Relaxed surfaces of ZrTa2C3 (P-3m1)

Miller indices refer to the conventional cell with roughly a = 3.2 Å, c = 7.9 Å. A slab's termination, or an adsorbate's site, needn't be the most stable one. Unless it was free, the lattice is the bulk crystal's, which may come from another functional.

A (01-12) slab (12 C, 8 Ta and 4 Zr atoms), relaxed in RPBE:
24
Lattice="3.2263 0 0 0 9.6972 0 0 0 21.9589" pbc="T T F"
C 1.613 1.717 7.476
C 1.613 7.976 7.548
C 1.613 4.857 7.553
Zr 0 9.681 7.579
Ta 0 3.274 7.692
Ta 0 6.426 7.757
C 0 3.294 9.759
C 0 6.456 9.823
C 0 9.619 9.806
Zr 1.613 1.584 9.868
Ta 1.613 4.871 9.906
Ta 1.613 8.071 9.898
Zr 0 3.247 12.091
Ta 0 6.456 12.061
C 1.613 8.071 12.135
Ta 0 9.657 12.053
C 1.613 1.536 12.2
C 1.613 4.908 12.153
Ta 1.613 8.101 14.202
Ta 1.613 1.556 14.267
Zr 1.613 4.846 14.38
C 0 6.552 14.411
C 0 9.67 14.406
C 0 3.113 14.483

A (01-12) slab with CO added as an adsorbate (25 C, 1 O, 16 Ta and 8 Zr atoms), relaxed in RPBE with the first 24 atoms held:
50
Lattice="6.4526 0 0 0 9.6972 0 0 0 21.9589" pbc="T T F"
C 1.613 1.717 6.226
C 4.839 1.717 6.226
C 1.613 4.857 6.303
C 4.839 4.857 6.303
C 1.613 7.976 6.298
C 4.839 7.976 6.298
Zr 0 9.681 6.329
Zr 3.226 9.681 6.329
Ta 0 3.274 6.442
Ta 3.226 3.274 6.442
Ta 0 6.426 6.507
Ta 3.226 6.426 6.507
C 0 3.294 8.509
C 3.226 3.294 8.509
Zr 1.613 1.584 8.618
Zr 4.839 1.584 8.618
C 0 6.456 8.573
C 3.226 6.456 8.573
Ta 1.613 8.071 8.648
Ta 4.839 8.071 8.648
C 0 9.619 8.556
C 3.226 9.619 8.556
Ta 1.613 4.871 8.656
Ta 4.839 4.871 8.656
Zr 0.005 3.253 10.832
Zr 3.222 3.253 10.832
Ta 0.026 6.491 10.832
Ta 3.2 6.49 10.832
C 1.613 8.073 10.842
Ta 0.026 9.632 10.819
Ta 3.201 9.633 10.819
C 4.84 1.535 10.946
C 1.613 4.913 10.909
C 4.84 4.918 10.891
C 4.839 8.074 10.89
C 1.613 1.54 10.951
Ta 1.614 1.581 13.013
Ta 4.84 1.559 13.004
Ta 1.614 8.118 13.041
Ta 4.839 8.101 12.955
Zr 1.614 4.839 13.129
Zr 4.84 4.845 13.116
C 0.002 3.121 13.228
C 3.225 3.122 13.228
C 3.244 6.543 13.152
C 6.436 6.543 13.152
C 3.239 9.69 13.151
C 6.441 9.69 13.152
C 1.619 8.069 15.256
O 1.623 8.033 16.408

A (01-12) slab with CO added as an adsorbate (25 C, 1 O, 16 Ta and 8 Zr atoms), relaxed in RPBE with the first 24 atoms held:
50
Lattice="6.4526 0 0 0 9.6972 0 0 0 21.9589" pbc="T T F"
C 1.613 1.717 6.226
C 4.839 1.717 6.226
C 1.613 4.857 6.303
C 4.839 4.857 6.303
C 1.613 7.976 6.298
C 4.839 7.976 6.298
Zr 0 9.681 6.329
Zr 3.226 9.681 6.329
Ta 0 3.274 6.442
Ta 3.226 3.274 6.442
Ta 0 6.426 6.507
Ta 3.226 6.426 6.507
C 0 3.294 8.509
C 3.226 3.294 8.509
Zr 1.613 1.584 8.618
Zr 4.839 1.584 8.618
C 0 6.456 8.573
C 3.226 6.456 8.573
Ta 1.613 8.071 8.648
Ta 4.839 8.071 8.648
C 0 9.619 8.556
C 3.226 9.619 8.556
Ta 1.613 4.871 8.656
Ta 4.839 4.871 8.656
Zr 0.008 3.258 10.849
Zr 3.218 3.258 10.849
Ta 0.013 6.45 10.818
Ta 3.213 6.45 10.819
Ta 0.003 9.653 10.8
Ta 3.223 9.653 10.8
C 4.839 1.535 10.95
C 1.613 4.907 10.88
C 4.839 4.91 10.906
C 1.613 8.071 10.888
C 4.839 8.071 10.883
C 1.613 1.537 10.952
Ta 4.839 8.102 12.947
Ta 1.613 1.544 13.015
Ta 4.839 1.556 13.012
Ta 1.613 8.102 12.955
Zr 4.84 4.853 13.131
C 3.235 3.103 13.229
C 6.444 3.103 13.23
Zr 1.614 4.841 13.198
C 3.232 6.558 13.155
C 6.447 6.558 13.155
C 0.001 9.668 13.152
C 3.226 9.668 13.151
C 1.665 4.568 15.602
O 1.705 4.376 16.733
